Relaxed point defects in LiSbS2 (Pnma)

Each is one defect in a periodic cell, named by the atoms that it adds and removes. Nearby atoms may have rearranged, and its site needn't be the most stable one. Unless it was free, the lattice is the bulk crystal's, which may come from another functional.

S in place of one Li atom (Li15S33Sb16, charge -1), loosely relaxed in r2SCAN+rVV10:
64
Lattice="5.9629 -7.7326 0 5.9629 7.7326 0 0 0 15.2013" pbc="T T T"
Sb 7.313 -3.043 0.839
Sb 1.292 0.98 0.822
Sb 7.214 0.675 0.926
Sb 7.359 4.981 0.866
S 3.831 -2.771 1.141
S 3.702 0.903 1.126
S 3.761 4.749 1.178
S 9.593 0.893 1.344
S 6.764 -4.898 2.504
S 6.81 -1.23 2.549
S 0.872 -0.856 2.51
Li 4.191 -4.809 2.565
Li 10.307 -1.065 2.597
Li 4.348 -0.933 2.619
S 6.211 2.099 2.743
S 7.635 3.549 2.902
Li 7.452 -4.789 4.879
Li 1.422 -0.959 4.907
Li 7.391 -0.881 4.908
S 3.903 -0.899 5.006
S 9.878 -0.933 5.008
S 3.986 2.991 5
S 3.967 -4.813 5.08
Li 7.389 2.953 5.19
S 6.817 -2.837 6.285
S 0.865 0.985 6.304
S 6.791 0.969 6.393
S 6.776 4.93 6.405
Sb 4.356 1.072 6.633
Sb 4.412 -2.834 6.672
Sb 10.381 1.001 6.675
Sb 4.34 4.872 6.667
Sb 1.557 -0.91 8.534
Sb 7.522 -0.903 8.543
Sb 7.57 -4.774 8.568
Sb 7.539 2.96 8.586
S 5.14 -4.78 8.853
S 5.122 -0.946 8.927
S 5.12 2.95 8.911
S 11.094 -0.896 8.96
S 8.018 -2.865 10.189
S 2.053 1.039 10.184
S 7.999 1.025 10.195
S 8.009 4.875 10.192
Li 4.513 -2.886 10.261
Li 4.512 1.014 10.256
Li 10.467 1.049 10.256
Li 4.524 4.883 10.293
Li 7.41 -3.015 12.512
Li 1.45 0.928 12.522
Li 7.491 4.718 12.545
S 4.974 -3.006 12.609
Li 7.441 0.941 12.562
S 10.938 0.915 12.597
S 4.996 0.953 12.599
S 5.049 4.761 12.653
S 8.07 -1.067 13.734
S 8.1 -4.898 13.836
S 2.094 -1.032 13.793
S 8.043 2.836 13.934
Sb 4.497 -4.922 14.199
Sb 10.426 -1.104 14.26
Sb 4.49 -0.984 14.258
Sb 4.532 2.81 14.323

S in place of one Li atom (Li15S33Sb16, charge +2, atomic moments summing to 0.7 μB), loosely relaxed in r2SCAN+rVV10:
64
Lattice="5.9629 -7.7326 0 5.9629 7.7326 0 0 0 15.2013" pbc="T T T"
Sb 7.389 0.726 0.838
Sb 7.397 4.952 0.835
Sb 7.346 -3.004 0.899
Sb 1.38 0.949 0.887
S 3.832 0.81 1.049
S 3.834 4.875 1.073
S 3.787 -2.964 1.331
S 9.738 0.926 1.338
Li 4.571 -4.885 2.59
S 7.041 -4.894 2.577
S 6.931 -1.105 2.553
Li 4.451 -0.994 2.608
Li 10.445 -1.029 2.61
S 0.988 -0.94 2.554
S 6.703 2.851 2.855
S 4.675 2.828 3.081
S 3.993 -4.777 4.93
Li 7.457 -4.786 4.943
Li 7.504 -0.957 4.928
Li 1.549 -0.882 4.935
S 4.029 -0.926 5.006
S 9.986 -0.889 5.002
S 4.102 2.953 5.032
Li 7.523 2.951 5.125
S 6.885 -2.877 6.315
S 0.92 1.038 6.313
S 6.912 0.967 6.327
S 6.91 4.929 6.323
Sb 4.453 -2.892 6.596
Sb 10.418 1.085 6.599
Sb 4.541 0.838 6.775
Sb 4.539 5.094 6.764
Sb 7.548 -4.784 8.531
Sb 1.638 -0.927 8.558
Sb 7.599 -0.907 8.558
Sb 7.567 2.945 8.59
S 5.122 -4.788 8.826
S 11.091 -0.976 8.793
S 5.128 -0.868 8.795
S 5.143 2.938 8.89
Li 4.501 -2.878 10.199
S 7.928 -2.83 10.203
S 1.962 0.989 10.205
Li 4.438 1.026 10.245
S 8.015 1 10.2
Li 10.476 1.031 10.2
Li 4.441 4.857 10.237
S 8.006 4.892 10.202
Li 7.371 0.978 12.517
Li 7.364 4.716 12.514
S 4.947 -2.991 12.558
Li 7.396 -2.944 12.56
Li 1.428 0.902 12.562
S 4.898 0.851 12.59
S 10.901 0.928 12.564
S 4.889 4.823 12.59
S 8.043 -4.889 13.882
S 8.023 2.849 13.944
S 2.038 -1.144 13.953
S 7.993 -0.902 13.954
Sb 4.5 -4.896 14.186
Sb 4.506 -1.056 14.222
Sb 10.459 -1.024 14.225
Sb 4.496 2.825 14.242

S in place of one Sb atom (Li16S33Sb15, charge +1), loosely relaxed in r2SCAN+rVV10:
64
Lattice="5.9629 -7.7326 0 5.9629 7.7326 0 0 0 15.2013" pbc="T T T"
Sb 7.485 -2.866 0.766
Sb 7.485 4.811 0.765
Sb 7.325 0.976 0.992
S 9.769 0.97 1.191
S 3.886 -2.912 1.28
S 3.887 4.851 1.28
S 1.61 0.973 1.463
S 3.65 0.973 1.499
S 6.951 -5.091 2.547
S 0.993 -0.705 2.543
Li 4.38 -4.915 2.602
S 6.956 -0.967 2.554
Li 10.355 -0.876 2.601
S 6.956 2.911 2.559
Li 4.517 -1.029 2.684
Li 4.518 2.971 2.686
Li 7.452 -4.877 5.012
S 4.012 -4.834 4.96
S 3.95 -0.969 4.987
Li 7.485 -0.953 4.951
S 9.971 -0.956 4.96
Li 1.492 -0.918 5.01
S 3.948 2.911 4.988
Li 7.489 2.892 4.953
S 6.841 -2.895 6.296
S 6.835 0.969 6.303
S 6.839 4.833 6.295
S 0.871 0.967 6.362
Sb 4.422 -2.892 6.631
Sb 4.412 0.973 6.619
Sb 10.365 0.973 6.616
Sb 4.42 4.84 6.629
Sb 7.531 -0.963 8.547
Sb 7.529 2.887 8.549
Sb 7.525 -4.851 8.577
Sb 1.564 -0.96 8.572
S 5.102 -0.973 8.842
S 5.1 2.904 8.841
S 5.1 -4.825 8.87
S 11.065 -0.976 8.871
Li 4.478 -2.889 10.206
S 7.972 -2.892 10.194
S 1.972 0.962 10.248
Li 4.442 0.965 10.168
S 7.948 0.964 10.215
Li 10.421 0.965 10.183
Li 4.479 4.82 10.208
S 7.971 4.821 10.194
Li 7.475 -2.955 12.517
Li 7.485 4.888 12.518
S 4.997 -2.887 12.613
Li 1.411 0.966 12.638
S 4.951 0.966 12.551
Li 7.429 0.967 12.585
S 10.831 0.964 12.602
S 5.007 4.816 12.614
S 8.052 -4.815 13.969
S 8.063 -1.058 13.975
S 2.092 -0.981 13.974
S 8.06 2.99 13.973
Sb 4.521 -0.968 14.181
Sb 4.518 2.894 14.184
Sb 4.553 -4.848 14.272
Sb 10.522 -0.963 14.267

Li in place of one S atom (Li17S31Sb16, charge +1), loosely relaxed in r2SCAN+rVV10:
64
Lattice="5.9629 -7.7326 0 5.9629 7.7326 0 0 0 15.2013" pbc="T T T"
Sb 1.641 0.973 0.705
Sb 7.336 0.974 0.679
Sb 7.281 -2.894 0.964
Sb 7.29 4.844 0.966
S 9.71 0.968 1.141
S 3.758 -2.882 1.243
S 3.752 4.819 1.223
Li 4.317 -4.94 2.487
S 6.76 -4.722 2.524
S 6.876 -0.865 2.549
Li 10.285 -0.859 2.482
S 6.863 2.796 2.546
S 6.766 6.677 2.521
Li 5.02 4.263 3.25
Li 5.058 -2.371 3.284
Li 5.119 0.951 3.39
Li 7.449 -4.824 4.821
Li 1.488 -0.966 4.819
S 3.982 -4.764 4.905
S 9.948 -1.023 4.906
S 3.953 -0.905 4.899
Li 7.524 -0.948 4.902
S 3.949 2.842 4.903
Li 7.518 2.893 4.899
S 6.815 -2.878 6.217
S 0.888 0.97 6.227
S 6.819 0.971 6.239
S 6.816 4.823 6.218
Sb 10.403 0.974 6.515
Sb 4.417 -2.886 6.637
Sb 4.408 0.971 6.645
Sb 4.418 4.828 6.636
Sb 7.519 -4.816 8.476
Sb 1.554 -0.979 8.472
Sb 7.547 -0.978 8.514
Sb 7.545 2.914 8.509
S 5.081 -4.804 8.752
S 5.112 -0.966 8.804
S 11.042 -0.988 8.751
S 5.11 2.903 8.802
S 1.959 0.97 10.105
S 7.971 0.97 10.129
S 7.949 -2.912 10.169
Li 4.431 0.969 10.19
Li 10.45 0.971 10.169
S 7.942 4.851 10.165
Li 4.483 -2.879 10.257
Li 4.493 4.815 10.266
Li 1.407 0.961 12.465
Li 7.42 0.964 12.477
S 10.914 0.969 12.549
Li 7.375 -2.878 12.566
S 4.922 0.952 12.561
Li 7.405 4.804 12.572
S 4.928 -2.839 12.659
S 4.959 4.754 12.669
S 7.995 -4.908 13.915
S 2.035 -0.893 13.932
S 8.056 -0.935 13.854
S 8.055 2.857 13.872
Sb 10.486 -0.955 14.234
Sb 4.526 -4.87 14.253
Sb 4.451 -0.908 14.272
Sb 4.438 2.809 14.274

Li in place of one S atom (Li17S31Sb16, charge +3), loosely relaxed in r2SCAN+rVV10:
64
Lattice="5.9629 -7.7326 0 5.9629 7.7326 0 0 0 15.2013" pbc="T T T"
Sb 7.594 -2.733 0.813
Sb 1.626 0.834 0.811
Sb 7.365 1.024 0.865
Sb 7.36 4.819 0.868
S 3.848 -2.937 1.162
S 9.814 1.041 1.162
S 3.955 0.989 1.319
S 3.962 4.838 1.318
S 1.037 -0.996 2.473
S 7.007 -0.902 2.471
S 6.976 2.919 2.543
Li 4.534 -1.026 2.587
Li 10.491 -0.875 2.59
Li 4.53 2.915 2.626
Li 9.443 2.92 2.608
Li 6.145 -4.85 4.626
S 3.849 -4.843 4.927
Li 1.535 -0.989 4.857
S 3.993 -0.968 4.946
Li 7.491 -0.97 4.856
S 9.948 -0.995 4.946
S 4.153 2.885 4.951
Li 7.269 2.888 4.981
S 6.788 -2.947 6.031
S 0.819 0.986 6.022
Li 8.141 -4.85 6.181
S 6.905 0.902 6.326
S 6.904 4.872 6.326
Sb 4.408 -2.876 6.584
Sb 4.48 0.912 6.623
Sb 10.367 0.915 6.58
Sb 4.48 4.858 6.623
Sb 1.599 -0.984 8.488
Sb 7.562 -0.992 8.488
Sb 7.544 2.877 8.477
S 11.094 -0.945 8.747
Sb 7.537 -4.853 8.817
S 5.132 -1.016 8.753
S 5.135 2.883 8.82
S 5.115 -4.848 8.9
S 7.971 0.893 10.108
S 7.967 4.869 10.109
Li 4.461 -2.881 10.155
Li 4.541 0.934 10.161
Li 10.429 0.917 10.156
Li 4.547 4.835 10.158
S 8.015 -2.896 10.271
S 2.046 0.925 10.275
Li 7.249 -2.971 12.52
S 5.078 0.973 12.534
Li 7.583 0.968 12.486
Li 1.284 1.061 12.517
S 5.077 4.854 12.534
Li 7.582 4.858 12.486
S 4.767 -2.797 12.567
S 10.731 0.896 12.57
S 8.119 -4.824 13.865
S 8.029 2.914 13.878
S 8.028 -1.168 14.064
S 2.06 -0.734 14.065
Sb 4.588 2.914 14.14
Sb 10.58 -1.016 14.159
Sb 4.615 -0.89 14.16
Sb 4.459 -4.815 14.321

Li in place of one S atom (Li17S31Sb16, charge -1), loosely relaxed in r2SCAN+rVV10:
64
Lattice="5.9629 -7.7326 0 5.9629 7.7326 0 0 0 15.2013" pbc="T T T"
Sb 1.443 1.599 0.684
Sb 7.355 1.03 1.007
Sb 7.375 5.148 0.963
S 3.859 -2.814 1.239
S 9.828 1.094 1.224
S 3.828 1.054 1.264
S 3.711 4.762 1.342
Sb 7.304 -3.568 1.963
Li 4.732 -0.975 2.491
Li 10.33 -0.946 2.524
S 0.906 -0.773 2.6
Li 4.665 2.987 2.56
Li 9.492 3.012 2.591
S 7.061 3.111 2.605
S 7.013 -0.547 2.762
Li 2.67 0.785 3.371
Li 7.108 -4.639 4.775
S 4.14 -4.808 4.923
Li 1.262 -1.127 4.917
S 3.895 -0.925 4.9
S 3.821 2.819 4.89
Li 7.495 2.837 4.927
S 9.948 -1.007 4.986
Li 7.486 -0.871 4.993
S 0.897 0.976 6.216
S 6.819 -2.829 6.336
S 6.794 4.733 6.31
S 6.802 0.999 6.37
Sb 4.406 -2.895 6.617
Sb 10.419 0.942 6.59
Sb 4.356 0.967 6.564
Sb 4.374 4.791 6.592
Sb 7.527 -4.811 8.542
Sb 1.571 -0.983 8.527
Sb 7.505 -0.969 8.589
Sb 7.488 2.866 8.563
S 5.084 -4.815 8.801
S 11.045 -0.975 8.767
S 5.081 -0.982 8.875
S 5.074 2.896 8.896
S 7.964 -2.926 10.205
S 1.954 0.953 10.153
S 7.993 0.96 10.195
Li 4.483 4.834 10.241
S 7.951 4.865 10.172
Li 4.467 -2.896 10.26
Li 4.451 0.956 10.261
Li 10.48 0.957 10.256
S 5.085 -2.848 12.56
Li 1.454 0.888 12.554
S 5.127 0.999 12.556
Li 7.586 1.008 12.617
S 10.952 0.973 12.627
S 4.99 4.899 12.588
Li 7.47 4.91 12.564
Li 7.498 -2.832 12.713
S 2.25 2.833 13.701
S 8.106 3.013 13.825
S 2.21 -0.952 13.854
S 8.045 -0.899 13.956
Sb 4.521 -4.758 14.242
Sb 4.62 -0.933 14.188
Sb 4.639 2.961 14.193
Sb 10.415 -0.93 14.3

Li in place of one S atom (Li17S31Sb16, charge +2, atomic moments summing to 0.5 μB), loosely relaxed in r2SCAN+rVV10:
64
Lattice="5.9629 -7.7326 0 5.9629 7.7326 0 0 0 15.2013" pbc="T T T"
Sb 7.299 0.973 0.817
Sb 7.31 -2.94 0.872
Sb 7.312 4.893 0.875
Sb 1.884 0.971 1.065
S 9.722 0.965 1.137
S 3.766 -2.945 1.199
S 3.765 4.875 1.185
Li 4.346 -4.918 2.549
S 6.862 -4.884 2.467
S 0.897 -0.901 2.471
Li 10.301 -0.893 2.546
S 6.908 -0.904 2.573
S 6.88 2.829 2.57
Li 4.583 3.451 2.812
Li 4.631 -1.578 2.853
Li 5.647 0.96 4
S 4.019 -4.82 4.93
Li 7.364 -4.85 4.877
Li 7.577 -1.037 4.949
S 9.99 -0.963 4.932
Li 1.397 -0.936 4.879
Li 7.565 2.979 4.941
S 3.895 -0.878 4.957
S 3.898 2.827 4.959
S 6.765 0.971 6.137
S 6.836 -2.905 6.257
S 0.862 0.974 6.304
S 6.839 4.847 6.259
Sb 4.423 -2.885 6.585
Sb 10.368 0.978 6.598
Sb 4.426 4.842 6.586
Sb 4.384 0.978 6.739
Sb 7.504 -4.839 8.483
Sb 1.541 -0.959 8.482
Sb 7.561 -0.979 8.532
Sb 7.56 2.911 8.53
S 5.079 -4.8 8.794
S 11.042 -0.996 8.792
S 5.12 -0.945 8.786
S 5.12 2.882 8.785
S 1.943 0.969 10.15
Li 4.411 0.967 10.148
S 7.989 0.967 10.147
Li 10.462 0.968 10.148
S 7.96 4.824 10.147
Li 4.471 -2.862 10.168
S 7.958 -2.888 10.152
Li 4.468 4.799 10.17
Li 7.406 -2.908 12.506
Li 1.397 0.963 12.53
S 4.915 0.958 12.496
Li 7.418 0.964 12.48
Li 7.433 4.83 12.511
S 4.928 -2.843 12.591
S 10.861 0.964 12.554
S 4.956 4.76 12.586
S 8.01 -0.977 13.877
S 8.008 2.899 13.892
S 8.012 -4.865 13.969
S 2.051 -0.939 13.979
Sb 4.512 -0.963 14.141
Sb 4.509 2.883 14.13
Sb 4.467 -4.884 14.24
Sb 10.433 -0.937 14.223

Li in place of one Sb atom (Li17S32Sb15, charge -2), loosely relaxed in r2SCAN+rVV10:
64
Lattice="5.9629 -7.7326 0 5.9629 7.7326 0 0 0 15.2013" pbc="T T T"
Li 1.692 0.978 1.044
Sb 7.41 0.973 0.983
Sb 7.336 -3.01 1.057
S 4.07 0.966 1.089
Sb 7.337 4.958 1.053
S 3.831 -2.851 1.296
S 9.818 0.97 1.327
S 3.83 4.793 1.298
S 6.935 -4.885 2.542
S 0.982 -0.9 2.543
Li 4.531 -4.818 2.556
S 6.961 -0.966 2.639
Li 10.502 -0.971 2.558
Li 4.51 -0.885 2.561
Li 4.511 2.824 2.556
S 6.958 2.911 2.637
Li 7.381 -4.795 4.847
Li 1.419 -1 4.848
Li 7.428 -0.959 4.95
Li 7.427 2.896 4.948
S 3.942 -4.821 4.984
S 3.927 -0.956 4.979
S 9.906 -0.973 4.983
S 3.928 2.894 4.977
S 6.802 -2.897 6.325
S 0.849 0.968 6.279
S 6.796 0.969 6.33
S 6.802 4.832 6.323
Sb 4.376 -2.892 6.616
Sb 4.37 0.971 6.619
Sb 10.363 0.972 6.618
Sb 4.378 4.836 6.615
Sb 7.529 -4.84 8.556
Sb 1.567 -0.97 8.556
Sb 7.515 -0.976 8.571
Sb 7.515 2.896 8.571
S 5.105 -4.842 8.853
S 5.099 -0.969 8.898
S 11.069 -0.961 8.852
S 5.099 2.898 8.896
S 7.97 -2.914 10.199
S 2.01 0.964 10.198
S 7.97 0.963 10.207
Li 10.449 0.964 10.242
S 7.97 4.84 10.199
Li 4.489 -2.931 10.26
Li 4.49 0.965 10.291
Li 4.489 4.858 10.258
S 4.987 -2.937 12.56
S 4.95 0.969 12.631
Li 7.419 0.969 12.616
S 10.976 0.964 12.555
S 4.984 4.866 12.559
Li 7.442 -2.954 12.659
Li 1.497 0.969 12.655
Li 7.442 4.884 12.657
S 8.09 -0.953 13.871
S 8.093 2.89 13.874
S 8.045 -4.874 13.995
S 2.083 -0.922 13.987
Sb 4.546 -4.81 14.175
Sb 10.504 -0.996 14.176
Sb 4.495 -0.899 14.369
Sb 4.494 2.829 14.369

Li in place of one Sb atom (Li17S32Sb15, charge -1, atomic moments summing to 0.7 μB), loosely relaxed in r2SCAN+rVV10:
64
Lattice="5.9629 -7.7326 0 5.9629 7.7326 0 0 0 15.2013" pbc="T T T"
Li 1.807 0.983 0.967
Sb 7.374 4.99 1.039
Sb 7.37 -3.036 1.053
S 4.29 0.959 1.081
Sb 7.388 0.975 1.067
S 3.874 -2.864 1.254
S 9.823 0.979 1.312
S 3.872 4.811 1.255
S 7.008 -4.926 2.516
S 1.063 -0.856 2.51
Li 4.586 -4.819 2.586
S 6.988 -0.974 2.646
Li 10.556 -0.958 2.579
Li 4.535 -0.928 2.59
Li 4.533 2.87 2.582
S 6.984 2.92 2.639
Li 7.387 -4.799 4.862
Li 1.418 -0.996 4.864
S 3.964 -4.823 4.964
S 3.932 -0.959 4.962
Li 7.462 -0.951 4.985
S 9.934 -0.969 4.962
S 3.937 2.895 4.961
Li 7.454 2.883 4.983
S 6.812 -2.898 6.322
S 0.863 0.969 6.295
S 6.804 0.967 6.339
S 6.814 4.832 6.318
Sb 4.385 -2.891 6.604
Sb 4.372 0.969 6.601
Sb 10.372 0.972 6.61
Sb 4.39 4.834 6.603
Sb 7.506 -4.841 8.566
Sb 1.545 -0.973 8.566
Sb 7.497 -0.977 8.584
Sb 7.499 2.899 8.584
S 5.08 -4.838 8.854
S 5.076 -0.97 8.887
S 11.044 -0.967 8.853
S 5.077 2.902 8.884
Li 4.462 -2.916 10.231
S 7.935 -2.914 10.228
S 1.97 0.961 10.217
Li 4.444 0.966 10.228
S 7.958 0.964 10.216
Li 10.435 0.964 10.227
Li 4.452 4.847 10.233
S 7.94 4.838 10.228
S 4.921 -2.955 12.58
Li 1.461 0.963 12.641
S 4.917 0.965 12.579
Li 7.384 0.967 12.58
S 10.912 0.967 12.585
S 4.932 4.889 12.573
Li 7.41 -2.959 12.66
Li 7.413 4.879 12.654
S 8.009 -0.92 13.939
S 8.011 2.857 13.944
S 8.031 -4.886 14.024
S 2.069 -0.922 14.024
Sb 4.491 -4.843 14.24
Sb 10.453 -0.964 14.231
Sb 4.504 -0.949 14.275
Sb 4.503 2.873 14.27

Sb in place of one S atom (Li16S31Sb17, charge -1), relaxed in r2SCAN+rVV10:
64
Lattice="5.9629 -7.7326 0 5.9629 7.7326 0 0 0 15.2013" pbc="T T T"
Sb 7.404 -2.92 0.932
Sb 7.405 4.869 0.933
Sb 1.194 0.973 0.999
Sb 7.445 0.974 1.015
S 3.862 -2.878 1.232
S 3.862 4.823 1.227
S 9.864 0.97 1.271
Sb 4.009 0.97 1.371
Li 4.374 -4.822 2.583
S 6.847 -4.796 2.621
S 0.879 -0.992 2.624
Li 10.332 -0.969 2.585
S 7.098 -1.036 2.654
S 7.096 2.981 2.652
Li 4.716 -1.28 2.783
Li 4.713 3.224 2.783
Li 7.419 -4.823 4.944
Li 1.458 -0.974 4.944
S 3.959 -4.823 5.008
S 3.923 -0.988 5.012
Li 7.468 -0.982 5.002
S 9.921 -0.971 5.01
S 3.922 2.925 5.012
Li 7.468 2.918 5
S 6.806 -2.9 6.334
S 0.869 0.967 6.299
S 6.812 0.968 6.289
S 6.806 4.835 6.333
Sb 4.381 -2.906 6.646
Sb 4.406 0.971 6.632
Sb 10.38 0.972 6.646
Sb 4.381 4.849 6.647
Sb 7.542 -4.842 8.555
Sb 1.576 -0.97 8.553
Sb 7.522 -0.973 8.561
Sb 7.523 2.893 8.561
S 5.116 -4.864 8.834
S 11.077 -0.941 8.835
S 5.1 -0.958 8.867
S 5.101 2.885 8.866
Li 4.47 -2.951 10.175
S 7.974 -2.897 10.178
S 2.029 0.963 10.194
S 7.96 0.963 10.207
Li 10.422 0.964 10.197
S 7.973 4.823 10.177
Li 4.472 4.877 10.176
Li 4.496 0.964 10.259
S 4.974 -3.057 12.447
S 4.974 4.992 12.449
S 10.934 0.968 12.506
Li 7.406 -2.888 12.578
Li 1.473 0.97 12.591
S 4.939 0.968 12.606
Li 7.393 0.969 12.605
Li 7.407 4.822 12.577
S 8.038 -4.812 13.913
S 2.077 -0.981 13.907
S 8.058 -0.941 13.949
S 8.056 2.878 13.949
Sb 4.57 -4.812 14.092
Sb 10.535 -0.987 14.094
Sb 4.5 -0.892 14.323
Sb 4.499 2.829 14.322

Sb in place of one Li atom (Li15S32Sb17, charge +4), loosely relaxed in r2SCAN+rVV10:
64
Lattice="5.9629 -7.7326 0 5.9629 7.7326 0 0 0 15.2013" pbc="T T T"
Sb 7.44 0.788 0.771
Sb 7.441 5.032 0.772
Sb 7.293 -2.946 0.996
Sb 1.328 1.031 0.994
S 3.84 -2.918 1.279
S 9.804 0.995 1.271
S 3.866 0.96 1.402
S 3.874 4.84 1.391
S 6.893 -4.827 2.621
S 6.966 -1.032 2.553
S 0.996 -0.888 2.551
Li 4.407 -4.829 2.675
Sb 4.479 2.902 2.72
S 6.851 2.901 2.652
Li 4.513 -1.089 2.77
Li 10.469 -0.837 2.767
S 3.74 2.892 4.91
S 3.947 -4.835 4.986
Li 7.152 -4.838 5.019
Li 7.459 -1.028 4.998
Li 1.49 -0.913 4.997
Li 7.454 2.895 5.047
S 3.954 -1.014 5.076
S 9.92 -0.923 5.076
S 6.872 0.946 6.301
S 6.872 4.843 6.304
S 6.789 -2.924 6.383
S 0.825 0.983 6.385
Sb 4.358 -2.955 6.662
Sb 10.319 1.02 6.667
Sb 4.527 0.794 6.792
Sb 4.525 5.005 6.795
Sb 7.49 -4.843 8.492
Sb 1.643 -1.004 8.538
Sb 7.605 -0.948 8.537
Sb 7.545 2.888 8.583
S 11.067 -1.092 8.776
S 5.102 -0.851 8.771
S 5.088 -4.839 8.88
S 5.127 2.893 8.918
Li 4.517 -2.871 10.17
S 7.857 -2.849 10.17
S 1.896 0.901 10.17
S 8.022 0.944 10.172
Li 10.48 0.926 10.17
Li 4.346 1 10.202
Li 4.346 4.788 10.204
S 8.019 4.837 10.172
Li 7.457 -2.917 12.527
S 5.024 0.914 12.512
Li 1.496 0.986 12.528
Li 7.529 0.953 12.489
Li 7.527 4.848 12.49
S 5.022 4.886 12.518
S 4.972 -2.889 12.605
S 10.936 0.957 12.607
S 8.151 -4.832 13.91
S 8.062 2.899 13.926
S 8.13 -0.983 14.028
S 2.171 -0.95 14.03
Sb 4.606 2.898 14.024
Sb 4.662 -1.013 14.139
Sb 10.617 -0.918 14.143
Sb 4.511 -4.834 14.306

Sb in place of one Li atom (Li15S32Sb17, charge +2), loosely relaxed in r2SCAN+rVV10:
64
Lattice="5.9629 -7.7326 0 5.9629 7.7326 0 0 0 15.2013" pbc="T T T"
Sb 7.361 -2.862 0.897
Sb 1.398 0.936 0.892
Sb 7.389 0.895 0.864
Sb 7.391 4.913 0.868
S 3.878 0.783 1.18
S 3.879 5.012 1.186
S 3.82 -2.929 1.275
S 9.778 0.995 1.273
S 7.098 -4.832 2.58
S 6.948 -0.998 2.562
S 0.989 -0.931 2.566
S 6.813 2.899 2.625
Li 4.517 -4.834 2.66
Li 4.475 -1.078 2.707
Li 10.444 -0.853 2.705
Sb 4.211 2.896 2.759
S 3.938 -4.831 4.987
Li 1.469 -0.955 4.989
S 3.937 -0.959 5.044
Li 7.431 -0.975 4.986
S 9.901 -0.966 5.042
Li 7.427 2.902 5.02
Li 7.305 -4.829 5.051
S 3.825 2.905 5.315
S 6.792 -2.889 6.338
S 0.828 0.959 6.337
S 6.806 0.96 6.332
S 6.805 4.843 6.333
Sb 4.374 -2.912 6.65
Sb 10.337 0.991 6.652
Sb 4.436 0.848 6.836
Sb 4.434 4.968 6.833
Sb 7.53 -4.842 8.523
Sb 7.556 2.891 8.547
Sb 1.604 -0.974 8.556
Sb 7.566 -0.972 8.554
S 5.117 -4.836 8.855
S 5.135 -0.959 8.884
S 11.101 -0.98 8.888
S 5.137 2.895 8.902
Li 4.502 -2.927 10.189
S 7.972 -2.899 10.189
S 2.013 0.957 10.19
Li 4.465 0.974 10.211
S 8.019 0.96 10.179
Li 10.464 0.987 10.188
Li 4.46 4.817 10.207
S 8.018 4.829 10.181
Li 7.467 -2.922 12.532
S 5.015 0.932 12.55
Li 1.505 0.98 12.532
Li 7.494 0.987 12.503
Li 7.491 4.807 12.505
S 5.01 4.856 12.547
S 4.988 -2.94 12.569
S 10.951 0.999 12.567
S 8.131 -4.838 13.929
S 2.121 -1.001 13.935
S 8.084 -0.939 13.934
S 8.075 2.897 13.935
Sb 4.607 2.894 14.092
Sb 4.538 -4.838 14.241
Sb 4.577 -1.025 14.169
Sb 10.539 -0.92 14.165

Sb in place of one Li atom (Li15S32Sb17, charge +3, atomic moments summing to 0.7 μB), loosely relaxed in r2SCAN+rVV10:
64
Lattice="5.9629 -7.7326 0 5.9629 7.7326 0 0 0 15.2013" pbc="T T T"
Sb 7.391 0.876 0.839
Sb 7.396 4.95 0.842
Sb 7.334 -2.869 0.905
Sb 1.366 0.96 0.909
S 3.878 4.971 1.242
S 3.815 -2.928 1.287
S 3.872 0.843 1.261
S 9.774 1.004 1.279
S 7.101 -4.823 2.589
S 6.962 -1.001 2.561
S 0.996 -0.915 2.565
S 6.768 2.901 2.626
Li 4.525 -4.83 2.665
Li 4.498 -1.08 2.733
Li 10.458 -0.844 2.728
Sb 4.252 2.909 2.731
S 3.957 -4.837 4.984
Li 7.232 -4.838 5.034
Li 7.446 -1 4.991
Li 1.478 -0.94 4.993
Li 7.443 2.895 5
S 3.946 -0.964 5.062
S 9.914 -0.973 5.059
S 3.809 2.886 5.18
S 6.833 0.96 6.306
S 6.833 4.828 6.305
S 6.796 -2.904 6.356
S 0.833 0.963 6.359
Sb 4.376 -2.931 6.661
Sb 10.34 0.999 6.662
Sb 4.477 0.83 6.814
Sb 4.477 4.968 6.811
Sb 7.501 -4.846 8.507
Sb 1.613 -0.991 8.557
Sb 7.572 -0.966 8.554
Sb 7.559 2.889 8.565
S 11.079 -1.044 8.828
S 5.113 -0.905 8.825
S 5.092 -4.84 8.863
S 5.137 2.89 8.903
Li 4.524 -2.898 10.18
S 7.911 -2.888 10.186
S 1.951 0.936 10.186
S 8.028 0.947 10.181
Li 10.485 0.948 10.179
Li 4.405 0.985 10.214
Li 4.402 4.796 10.212
S 8.03 4.832 10.184
Li 7.466 -2.921 12.538
S 5.028 0.923 12.54
Li 1.503 0.987 12.539
Li 7.517 0.978 12.504
Li 7.518 4.829 12.507
S 5.028 4.874 12.539
S 4.984 -2.913 12.589
S 10.946 0.984 12.588
S 8.137 -4.834 13.928
S 8.069 2.903 13.937
S 2.135 -0.976 13.984
S 8.096 -0.951 13.971
Sb 4.61 2.9 14.064
Sb 4.597 -1.017 14.161
Sb 10.556 -0.919 14.158
Sb 4.523 -4.833 14.28
